Relaxed structures: Fm-3m Pt(111) on C2/m In2Si2O7(010)

9 cells of Pt(111) on 2 of In2Si2O7(010), with [1-21] along [001]; the film is strained by +4.3% and −3.2% in the plane and −0.7% along its normal. The learned potential PET-MAD placed the film on the substrate, for up to three pairs of terminations. DFT then relaxed up to 6 Å on each side of the interface, with the rest of the substrate held and the rest of the film rigid, and the same atoms of each slab alone.

The interface (In20O70Pt54Si20), relaxed in r2SCAN+rVV10:
164
Lattice="4.7041 0 0 1.767 12.9583 0 0 0 48" pbc="T T F"
O 0.711 1.803 7.217
O 2.521 4.679 7.214
O 3.947 8.283 7.217
O 5.757 11.158 7.214
In 3.967 3.241 7.326
In 2.499 9.721 7.326
O 2.352 0.001 8.319
O 0.883 6.48 8.319
Si 1.556 1.402 8.566
Si 1.678 5.078 8.566
Si 4.792 7.881 8.566
Si 4.913 11.557 8.566
O 2.788 2.439 8.841
O 5.148 4.042 8.841
O 1.32 8.919 8.841
O 3.68 10.521 8.841
O 0.632 1.422 9.92
O 2.6 5.057 9.921
O 3.868 7.901 9.92
O 5.836 11.536 9.921
In 3.968 3.241 10.416
In 2.5 9.72 10.416
In 4.703 0.001 11.332
In 3.235 6.48 11.332
O 3.3 1.713 11.686
O 4.637 4.766 11.687
O 1.831 8.192 11.686
O 3.169 11.245 11.687
O 1.169 0.712 13.015
Si 2.363 1.811 13.015
O 1.618 3.24 13.015
Si 0.873 4.668 13.015
O 2.067 5.768 13.015
O 4.404 7.191 13.015
Si 5.598 8.29 13.015
O 4.853 9.719 13.015
Si 4.108 11.147 13.015
O 5.303 12.247 13.015
O 3.285 1.716 14.361
O 4.655 4.764 14.361
O 1.817 8.195 14.361
O 3.186 11.243 14.361
In 0 0 14.675
In 3.236 6.479 14.675
In 3.97 3.24 15.665
In 2.501 9.719 15.665
O 0.685 1.524 15.979
O 2.551 4.955 15.979
O 3.92 8.003 15.979
O 5.786 11.434 15.979
O 2.352 0 17.325
Si 1.607 1.429 17.325
O 2.801 2.528 17.325
O 5.138 3.951 17.325
Si 1.629 5.051 17.325
O 0.884 6.479 17.325
Si 4.843 7.908 17.325
O 1.333 9.007 17.325
O 3.67 10.43 17.325
Si 4.864 11.53 17.325
O 0.685 1.524 18.671
O 2.551 4.955 18.671
O 3.92 8.003 18.671
O 5.786 11.434 18.671
In 3.97 3.24 18.985
In 2.501 9.719 18.985
In 0 0 19.975
In 3.236 6.479 19.975
O 3.285 1.716 20.289
O 4.655 4.764 20.289
O 1.817 8.195 20.289
O 3.186 11.243 20.289
O 1.169 0.712 21.636
Si 2.363 1.811 21.636
O 1.618 3.24 21.636
Si 0.873 4.668 21.636
O 2.067 5.768 21.636
O 4.404 7.191 21.636
Si 5.598 8.29 21.636
O 4.853 9.719 21.636
Si 4.108 11.147 21.636
O 5.303 12.247 21.636
O 3.289 1.727 22.974
O 4.66 4.785 22.98
O 1.809 8.175 22.982
O 3.182 11.23 22.974
In 0 0 23.311
In 3.236 6.483 23.297
In 3.988 3.273 24.255
In 2.477 9.688 24.261
O 0.648 1.588 24.592
O 5.818 11.373 24.593
O 2.597 5.027 24.677
O 3.871 7.94 24.68
O 2.35 0.002 25.562
Si 1.651 1.403 25.87
O 2.869 2.481 25.891
O 0.545 3.966 25.917
O 5.926 9 25.93
O 3.598 10.482 25.892
Si 4.816 11.559 25.872
Si 1.714 5.105 26.056
Si 4.753 7.865 26.061
O 5.583 6.483 26.177
O 0.811 1.377 27.269
O 2.735 4.906 27.312
O 3.73 8.062 27.319
O 5.653 11.585 27.27
In 4.119 3.149 27.445
In 2.361 9.819 27.459
Pt 1.188 0.778 29.291
Pt 5.369 12.229 29.286
Pt 3.236 5.091 29.439
Pt 0.908 6.497 29.533
Pt 3.298 7.839 29.46
Pt 3.408 2.177 29.718
Pt 0.994 3.635 29.652
Pt 5.525 9.332 29.653
Pt 3.119 10.851 29.7
Pt 2.69 0.552 31.619
Pt 2.142 12.235 31.744
Pt 0.352 2.071 31.849
Pt 4.806 5.037 31.765
Pt 2.457 6.472 31.768
Pt 4.788 7.873 31.847
Pt 2.585 3.566 31.875
Pt 2.401 9.29 31.858
Pt 4.662 10.74 31.859
Pt 4.297 0.62 34.01
Pt 1.941 2.031 34.033
Pt 4.23 3.508 34.042
Pt 1.762 4.97 34.006
Pt 4.049 6.383 34.026
Pt 1.545 10.729 34.049
Pt 3.786 12.175 34.009
Pt 1.667 7.829 34.065
Pt 3.969 9.275 34.065
Pt 1.236 0.619 36.253
Pt 3.523 2.058 36.253
Pt 1.106 3.498 36.253
Pt 3.393 4.938 36.253
Pt 0.976 6.378 36.253
Pt 3.263 7.818 36.253
Pt 5.55 9.258 36.253
Pt 3.133 10.697 36.253
Pt 5.42 12.137 36.253
Pt 2.831 0.61 38.48
Pt 0.414 2.05 38.48
Pt 2.701 3.49 38.48
Pt 4.988 4.929 38.48
Pt 2.571 6.369 38.48
Pt 4.858 7.809 38.48
Pt 2.441 9.249 38.48
Pt 4.728 10.689 38.48
Pt 2.311 12.128 38.48
Pt 4.42 0.608 40.748
Pt 2.002 2.048 40.748
Pt 4.29 3.488 40.748
Pt 1.873 4.928 40.748
Pt 4.16 6.368 40.748
Pt 1.742 7.807 40.748
Pt 4.03 9.247 40.748
Pt 1.613 10.687 40.748
Pt 3.9 12.127 40.748

The strained slab of Fm-3m Pt(111) alone (Pt54), relaxed in r2SCAN+rVV10:
54
Lattice="4.7041 0 0 1.767 12.9583 0 0 0 25.6" pbc="T T F"
Pt 1.057 0.721 7.229
Pt 3.344 2.161 7.229
Pt 0.927 3.601 7.229
Pt 3.213 5.042 7.23
Pt 5.5 6.483 7.229
Pt 3.084 7.921 7.228
Pt 5.372 9.359 7.228
Pt 2.955 10.799 7.229
Pt 5.242 12.238 7.229
Pt 2.692 0.682 9.486
Pt 4.979 2.122 9.486
Pt 2.562 3.562 9.486
Pt 4.849 5.002 9.485
Pt 2.431 6.442 9.486
Pt 4.718 7.882 9.486
Pt 2.301 9.321 9.486
Pt 4.589 10.761 9.486
Pt 2.172 12.2 9.486
Pt 4.316 0.648 11.702
Pt 1.899 2.088 11.702
Pt 4.186 3.527 11.702
Pt 1.769 4.967 11.702
Pt 4.056 6.407 11.703
Pt 1.639 7.847 11.703
Pt 3.926 9.287 11.702
Pt 1.509 10.727 11.703
Pt 3.796 12.167 11.703
Pt 1.22 0.635 13.914
Pt 3.507 2.075 13.914
Pt 1.09 3.515 13.914
Pt 3.377 4.955 13.914
Pt 0.96 6.394 13.914
Pt 3.247 7.834 13.914
Pt 5.534 9.274 13.914
Pt 3.117 10.714 13.914
Pt 5.404 12.154 13.914
Pt 2.814 0.626 16.141
Pt 0.397 2.066 16.141
Pt 2.684 3.506 16.141
Pt 4.971 4.946 16.141
Pt 2.554 6.386 16.141
Pt 4.841 7.826 16.141
Pt 2.424 9.265 16.141
Pt 4.711 10.705 16.141
Pt 2.294 12.145 16.141
Pt 4.403 0.625 18.409
Pt 1.986 2.065 18.409
Pt 4.273 3.505 18.409
Pt 1.856 4.944 18.409
Pt 4.143 6.384 18.409
Pt 1.726 7.824 18.409
Pt 4.013 9.264 18.409
Pt 1.596 10.704 18.409
Pt 3.883 12.143 18.409
